Relaxed point defects in Ca3Ru4Ge4 (I-43m)

Each is one defect in a periodic cell, named by the atoms that it adds and removes. Nearby atoms may have rearranged, and its site needn't be the most stable one. Unless it was free, the lattice is the bulk crystal's, which may come from another functional.

One Ca vacancy (Ca14Ge20Ru20), relaxed in r2SCAN:
54
Lattice="-7.559 0 7.559 7.559 7.559 0 -26.4566 -3.7795 3.7795" pbc="T T T"
Ge -1.458 1.362 1.367
Ge 1.457 6.193 1.366
Ge -5.138 2.377 2.354
Ge -2.274 5.147 2.412
Ru -10.354 2.777 2.792
Ru -2.757 2.784 2.773
Ru -4.743 4.777 2.782
Ca -18.886 -0.007 3.395
Ca -11.335 -0.006 3.671
Ca -7.55 -0.367 3.789
Ca -15.137 -0.062 3.775
Ca -15.132 3.738 3.821
Ca -7.511 3.613 3.946
Ru -25.472 -2.812 4.759
Ru -19.916 2.768 4.791
Ru -12.355 2.8 4.759
Ru -4.706 2.787 4.772
Ru -10.354 4.767 4.782
Ru -2.757 4.786 4.775
Ge -20.304 -2.322 5.172
Ge -17.552 2.332 5.227
Ge -9.986 2.353 5.206
Ge -5.138 5.205 5.182
Ge -21.369 1.426 6.133
Ge -13.733 1.42 6.139
Ge -6.153 1.43 6.129
Ge -16.513 -1.455 6.178
Ge -24.168 -1.393 6.188
Ge -1.458 6.192 6.197
Ru -8.54 1.011 6.548
Ru -21.728 -0.991 6.559
Ru -14.122 -0.995 6.55
Ru -23.726 0.987 6.572
Ru -16.109 0.985 6.574
Ca -18.919 0.158 7.401
Ca -11.363 0.058 7.501
Ca -30.238 -3.77 7.606
Ca -15.137 3.784 7.621
Ca -11.335 3.888 7.565
Ca -18.886 4.164 7.566
Ca -7.55 3.77 7.926
Ru -16.105 -0.983 8.542
Ru -23.668 -1.001 8.56
Ru -21.728 1 8.55
Ru -14.122 1.009 8.554
Ge -28.708 -1.36 8.919
Ge -21.241 -1.39 8.949
Ge -24.168 1.371 8.952
Ge -16.513 1.381 9.014
Ge -20.304 2.387 9.881
Ge -24.938 -2.43 9.989
Ru -27.426 -2.792 10.351
Ru -25.472 2.8 10.371
Ca -30.238 -0.047 11.329

One Ru vacancy (Ca15Ge20Ru19), relaxed in r2SCAN:
54
Lattice="-7.559 0 7.559 7.559 7.559 0 -26.4566 -3.7795 3.7795" pbc="T T T"
Ge -1.537 1.368 1.372
Ge 1.396 6.16 1.396
Ge -5.164 2.363 2.395
Ge -2.35 5.208 2.402
Ru -10.349 2.775 2.78
Ru -2.738 2.8 2.819
Ru -4.765 4.764 2.794
Ca -18.932 -0.069 3.746
Ca -11.438 0.006 3.68
Ca -7.647 -0.027 3.718
Ca -22.629 0.045 3.792
Ca -15.183 0.022 3.769
Ca -7.544 3.761 3.869
Ca -15.189 3.853 3.859
Ru -19.892 2.802 4.806
Ru -12.338 2.775 4.769
Ru -4.74 2.8 4.821
Ru -10.342 4.75 4.776
Ru -2.748 4.835 4.811
Ge -17.551 2.257 5.126
Ge -20.298 -2.392 5.207
Ge -9.946 2.326 5.172
Ge -5.157 5.208 5.209
Ge -6.187 1.368 6.022
Ge -24.095 -1.432 6.141
Ge -16.534 -1.415 6.143
Ge -13.733 1.414 6.141
Ge -21.284 1.413 6.163
Ge -1.377 6.178 6.182
Ru -14.149 -0.99 6.547
Ru -23.689 0.967 6.547
Ru -16.127 1.032 6.55
Ru -21.706 -1.005 6.558
Ru -8.525 1.038 6.593
Ca -18.908 0.022 7.494
Ca -11.4 -0.027 7.471
Ca -18.818 3.853 7.488
Ca -30.228 -3.769 7.567
Ca -26.444 0.045 7.607
Ca -7.468 3.709 7.65
Ca -11.249 3.761 7.575
Ca -15.018 3.787 7.659
Ru -23.678 -1.005 8.531
Ru -16.13 -0.99 8.528
Ru -21.684 0.999 8.553
Ru -14.115 0.998 8.562
Ge -16.536 1.414 8.944
Ge -28.794 -1.367 9.002
Ge -21.255 -1.379 8.981
Ge -24.073 1.413 8.952
Ge -25.029 -2.392 9.939
Ge -20.325 2.413 9.911
Ru -25.43 2.802 10.344
Ru -27.443 -2.786 10.352

One Ge vacancy (Ca15Ge19Ru20), relaxed in r2SCAN:
54
Lattice="-7.559 0 7.559 7.559 7.559 0 -26.4566 -3.7795 3.7795" pbc="T T T"
Ge -1.363 1.43 1.434
Ge 1.405 6.068 1.405
Ge -5.203 2.365 2.357
Ge -2.363 5.182 2.377
Ru -10.35 2.789 2.787
Ru -2.802 2.782 2.781
Ru -4.774 4.774 2.785
Ca -18.938 0.003 3.739
Ca -15.142 -0.043 3.747
Ca -15.112 3.68 3.683
Ca -7.571 3.783 3.732
Ca 3.726 7.53 3.726
Ca -22.794 -0.126 3.815
Ca -11.325 -0.013 3.793
Ca -7.558 -0.012 3.784
Ru -10.382 4.791 4.736
Ru -25.42 -2.75 4.816
Ru -19.874 2.809 4.777
Ru -12.331 2.789 4.768
Ru -4.778 2.782 4.757
Ru -2.778 4.759 4.781
Ge -20.392 -2.37 5.173
Ge -17.472 2.402 5.205
Ge -9.925 2.383 5.193
Ge -5.182 5.182 5.196
Ge -16.551 -1.398 6.126
Ge -21.259 1.422 6.113
Ge -13.708 1.402 6.148
Ge -6.125 1.43 6.196
Ge -1.408 6.165 6.151
Ru -21.794 -0.961 6.591
Ru -14.14 -1.003 6.564
Ru -23.645 0.875 6.592
Ru -16.108 0.989 6.569
Ru -8.533 1.011 6.585
Ca -26.421 -0.126 7.442
Ca -15.228 3.81 7.449
Ca -18.93 -0.043 7.535
Ca -11.386 3.783 7.547
Ca -7.653 3.792 7.465
Ca -11.334 -0.012 7.56
Ca -18.994 3.68 7.565
Ru -23.646 -0.961 8.442
Ru -16.113 -1.003 8.537
Ru -21.713 0.979 8.523
Ru -14.124 0.948 8.553
Ge -28.835 -1.429 8.961
Ge -21.264 -1.438 8.972
Ge -24.123 1.422 8.977
Ge -16.53 1.402 8.969
Ge -25.063 -2.37 9.844
Ge -20.303 2.321 9.934
Ru -27.459 -2.815 10.336
Ru -25.459 2.809 10.362
